Relaxed surfaces of FeSi (C2/m)

Miller indices refer to the conventional cell with roughly a = 11.2 Å, b = 3.6 Å, c = 4.8 Å, beta = 103.5°. A slab's termination, or an adsorbate's site, needn't be the most stable one. Unless it was free, the lattice is the bulk crystal's, which may come from another functional.

A (110) slab (12 Fe and 12 Si atoms, net moment 22.5 μB), relaxed in r2SCAN:
24
Lattice="4.7183 0 0 -1.4588 5.7973 0 0 0 24.3895" pbc="T T F"
Si 0.726 0.383 7.191
Si -0.233 2.559 7.817
Fe 2.143 2.283 7.952
Fe 0.85 4.613 8.375
Fe 3.222 4.463 8.538
Si 3.522 0.681 9.237
Fe 1.149 0.827 9.518
Si 1.982 3.259 10.14
Si -0.255 4.518 10.557
Fe 2.203 1.216 11.545
Si -0.175 1.366 11.534
Fe 0.9 3.324 12.195
Fe 3.259 3.324 12.195
Fe -0.402 5.432 12.844
Si 1.976 5.282 12.856
Si 2.055 2.129 13.833
Si -0.182 3.388 14.25
Fe 2.111 0.023 14.871
Si 4.456 0.169 15.152
Fe 3.297 2.185 15.852
Fe 0.951 2.035 16.014
Fe -0.343 4.365 16.437
Si 2.034 4.089 16.572
Si 2.534 0.468 17.199

A (201) slab (32 Fe and 32 Si atoms, net moment 57.1 μB), relaxed in r2SCAN:
64
Lattice="3.7867 0 0 0 16.5142 0 0 0 26.6641" pbc="T T F"
Fe 0 16.266 7.073
Si 0 13.965 7.788
Fe 0 4.289 7.923
Fe 1.893 12.454 7.887
Si 1.893 5.708 7.952
Si 1.893 0.397 8.319
Fe 0 1.771 8.516
Fe 1.893 9.934 8.53
Si 0 8.572 8.674
Si 1.893 3.128 8.793
Si 0 11.319 8.767
Fe 1.893 7.531 9.379
Fe 0 15.853 9.42
Si 1.893 14.114 9.486
Si 0 5.976 9.553
Fe 0 3.534 10.178
Fe 1.893 11.714 10.191
Si 0 1.213 10.88
Si 1.893 9.351 10.923
Fe 1.893 16.039 10.887
Fe 0 7.796 11.033
Si 1.893 3.968 11.6
Si 0 12.206 11.585
Fe 1.893 13.554 11.733
Fe 0 5.296 11.786
Si 1.893 6.634 11.923
Si 0 14.873 11.897
Si 1.893 1.16 12.614
Fe 0 2.835 12.586
Fe 1.893 11.072 12.594
Si 0 9.408 12.672
Fe 1.893 15.325 13.298
Fe 0 7.051 13.366
Si 0 4.702 14.05
Si 1.893 12.968 13.992
Fe 1.893 3.027 14.078
Fe 0 11.304 14.07
Si 0 15.741 14.741
Si 1.893 7.503 14.767
Fe 1.893 0.565 14.878
Fe 0 8.822 14.931
Si 0 1.893 15.064
Si 1.893 10.17 15.079
Fe 1.893 14.58 15.631
Si 0 13.025 15.741
Si 1.893 4.649 15.784
Fe 0 6.337 15.777
Fe 1.893 2.328 16.486
Fe 0 10.662 16.473
Si 1.893 16.4 17.111
Fe 1.893 6.523 17.244
Si 0 8.262 17.178
Fe 0 14.845 17.285
Si 0 2.734 17.871
Si 1.893 11.057 17.898
Si 1.893 13.804 17.99
Fe 1.893 4.09 18.148
Fe 0 12.442 18.134
Si 0 5.465 18.346
Si 0 0.153 18.712
Fe 1.893 1.572 18.741
Fe 0 9.922 18.777
Si 1.893 8.411 18.876
Fe 1.893 6.11 19.591
